Relaxed structures from a DFT study of a free-standing (010) film of 6 cation layers cut from polar orthorhombic (Pca21) Hf0.5Zr0.5O2; polar axis c, Hf and Zr in alternate planes, with 1 HF taken up on each face per 27 Å² cell

They can include metastable forms, forms that only their symmetry keeps from distorting, and reference structures, such as a clean host or a free molecule. Many lattices were held, and may come from another functional. Learned potentials proposed many of the starting structures, and made any amorphous part.

A film (2 F, 2 H, 6 Hf, 24 O and 6 Zr atoms), relaxed in r2SCAN+rVV10:
40
Lattice="5.0614 0 0 -0.0189 5.2481 0 0 0 29.7" pbc="T T F"
H 4.188 0.012 7.045
F 3.963 3.536 6.979
O 4.591 0.676 7.628
O 2.05 1.549 7.669
Zr 3.634 2.35 8.511
Hf 1.178 0.229 8.831
O 2.438 3.98 9.518
O 4.975 3.839 9.61
O 4.99 1.338 10.025
O 2.448 1.267 10.165
Hf 1.188 2.808 10.974
Zr 3.726 5.027 10.993
O 3.056 3.28 11.937
O 0.563 4.565 11.952
O 0.563 1.929 12.699
O 3.116 0.635 12.757
Hf 1.233 0.179 13.691
Zr 3.749 2.441 13.679
O 5.022 3.87 14.635
O 2.467 4.004 14.638
O 5.032 1.246 15.066
O 2.476 1.38 15.063
Hf 1.224 2.803 16.01
Zr 3.74 5.065 16.022
O 3.107 3.26 16.944
O 0.554 4.554 17.001
O 0.573 1.941 17.749
O 3.066 0.657 17.764
Hf 1.198 0.185 18.727
Zr 3.736 2.403 18.707
O 2.44 3.891 19.535
O 4.982 3.963 19.676
O 4.985 1.216 20.09
O 2.449 1.356 20.183
Hf 1.17 2.854 20.87
Zr 3.626 4.974 21.19
O 2.043 4.173 22.032
O 4.583 3.301 22.072
F 3.976 0.913 22.721
H 4.181 2.638 22.656

A film (2 F, 2 H, 6 Hf, 24 O and 6 Zr atoms), relaxed in r2SCAN+rVV10:
40
Lattice="5.0614 0 0 -0.0189 5.2481 0 0 0 29.7" pbc="T T F"
H 3.197 0.1 6.996
F 3.464 3.627 6.995
O 2.745 0.766 7.538
O 0.218 1.473 7.59
Zr 3.804 2.369 8.468
Hf 1.187 0.252 8.803
O 5.033 3.893 9.486
O 2.474 4.022 9.621
O 2.447 1.39 9.98
O 4.987 1.321 10.119
Hf 1.217 2.834 10.961
Zr 3.716 5.06 10.973
O 3.064 3.284 11.949
O 0.534 4.558 11.932
O 3.071 0.667 12.689
O 0.579 1.947 12.705
Hf 1.227 0.192 13.667
Zr 3.759 2.459 13.667
O 5.024 3.879 14.624
O 2.473 4.023 14.621
O 2.483 1.387 15.036
O 5.035 1.247 15.053
Hf 1.23 2.811 15.991
Zr 3.743 5.075 16.01
O 3.11 3.265 16.926
O 0.558 4.558 16.988
O 3.068 0.666 17.749
O 0.576 1.948 17.729
Hf 1.201 0.194 18.709
Zr 3.74 2.413 18.691
O 2.443 3.9 19.517
O 4.985 3.972 19.66
O 4.989 1.226 20.071
O 2.453 1.366 20.168
Hf 1.174 2.864 20.853
Zr 3.63 4.985 21.172
O 2.046 4.186 22.013
O 4.586 3.31 22.055
H 4.186 2.647 22.642
F 3.991 0.918 22.705

A film (2 F, 2 H, 6 Hf, 24 O and 6 Zr atoms), relaxed in r2SCAN+rVV10:
40
Lattice="5.0614 0 0 -0.0189 5.2481 0 0 0 29.7" pbc="T T F"
H 4.184 0.022 7.048
F 3.96 3.544 6.984
O 4.586 0.685 7.632
O 2.046 1.558 7.673
Zr 3.629 2.359 8.515
Hf 1.174 0.239 8.835
O 2.433 3.989 9.522
O 4.97 3.848 9.615
O 4.985 1.347 10.029
O 2.444 1.276 10.169
Hf 1.183 2.817 10.978
Zr 3.721 5.036 10.997
O 3.051 3.29 11.942
O 0.556 4.572 11.957
O 0.56 1.938 12.703
O 3.111 0.646 12.759
Hf 1.232 0.185 13.694
Zr 3.747 2.448 13.682
O 5.02 3.874 14.645
O 2.467 4.015 14.644
O 5.028 1.244 15.06
O 2.475 1.388 15.07
Hf 1.218 2.807 16.014
Zr 3.738 5.074 16.031
O 3.086 3.272 16.961
O 0.531 4.543 17.028
O 0.548 1.922 17.716
O 3.059 0.659 17.779
Hf 1.2 0.196 18.731
Zr 3.746 2.425 18.716
O 2.421 3.934 19.569
O 4.975 3.88 19.711
O 5.032 1.253 20.073
O 2.494 1.349 20.198
Zr 3.694 4.987 20.941
Hf 1.255 2.848 21.156
O 2.809 3.661 22.065
O 0.287 4.445 22.126
F 0.892 1.637 22.652
H 0.709 5.086 22.716
